Relaxed structures: Pm-3m CoAl(110) on F-43m ZnS(110)

2 cells of CoAl(110) on 1 of ZnS(110), with [1-10] along [1-10]; the film is strained by −4.7% and −4.7% in the plane and +1.8% along its normal. The learned potential PET-MAD placed the film on the substrate, for up to three pairs of terminations. DFT then relaxed up to 6 Å on each side of the interface, with the rest of the substrate held and the rest of the film rigid, and the same atoms of each slab alone.

The interface (12 Al, 12 Co, 10 S and 10 Zn atoms), relaxed in r2SCAN+rVV10:
44
Lattice="3.7975 0 0 0 5.3705 0 0 0 43.2" pbc="T T F"
S 3.796 4.121 6.839
Zn 1.896 3.067 7.404
Zn 0.002 5.366 8.779
S 1.9 1.343 8.881
S 0.001 4.047 10.738
Zn 1.9 2.696 10.787
Zn 0 0 12.658
S 1.899 1.343 12.658
Zn 1.899 2.685 14.556
S 0 4.028 14.556
Zn 0 0 16.455
S 1.899 1.343 16.455
Zn 1.899 2.685 18.354
S 0 4.028 18.354
Zn 3.779 0.015 20.239
S 1.882 1.333 20.249
S 0.011 4.019 22.094
Zn 1.89 2.627 22.155
S 2.39 1.713 24.238
Zn 3.123 4.609 24.173
Co 2.8 3.068 26.043
Co 2.797 0.433 26.148
Al 0.872 1.752 26.069
Al 0.905 4.429 26.192
Co 0.865 0.421 28.166
Al 2.761 1.76 28.161
Co 0.862 3.087 28.161
Al 2.766 4.436 28.157
Co 2.762 0.412 30.189
Al 0.863 1.754 30.206
Co 2.762 3.097 30.189
Al 0.863 4.44 30.198
Co 0.862 0.412 32.224
Al 2.76 1.754 32.244
Co 0.862 3.097 32.224
Al 2.76 4.44 32.244
Co 2.76 0.411 34.23
Co 2.76 3.096 34.23
Al 0.861 1.754 34.258
Al 0.861 4.44 34.258
Co 0.859 0.412 36.181
Co 0.859 3.097 36.181
Al 2.759 1.756 36.418
Al 2.759 4.442 36.418

The strained slab of Pm-3m CoAl(110) alone (12 Al and 12 Co atoms), relaxed in r2SCAN+rVV10:
24
Lattice="3.7975 0 0 0 5.3705 0 0 0 24" pbc="T T F"
Al 0.858 1.756 6.706
Al 0.858 4.441 6.706
Co 2.757 0.413 7.006
Co 2.757 3.099 7.006
Co 0.858 0.413 8.943
Al 2.757 1.756 8.934
Co 0.858 3.099 8.943
Al 2.757 4.441 8.934
Co 2.757 0.413 10.981
Al 0.858 1.756 10.957
Co 2.757 3.099 10.981
Al 0.858 4.441 10.957
Co 0.858 0.413 13
Al 2.757 1.756 13.02
Co 0.858 3.099 13
Al 2.757 4.441 13.02
Co 2.756 0.413 15.006
Al 0.858 1.756 15.034
Co 2.756 3.098 15.006
Al 0.858 4.441 15.034
Co 0.856 0.413 16.957
Co 0.856 3.099 16.957
Al 2.755 1.758 17.194
Al 2.755 4.443 17.194
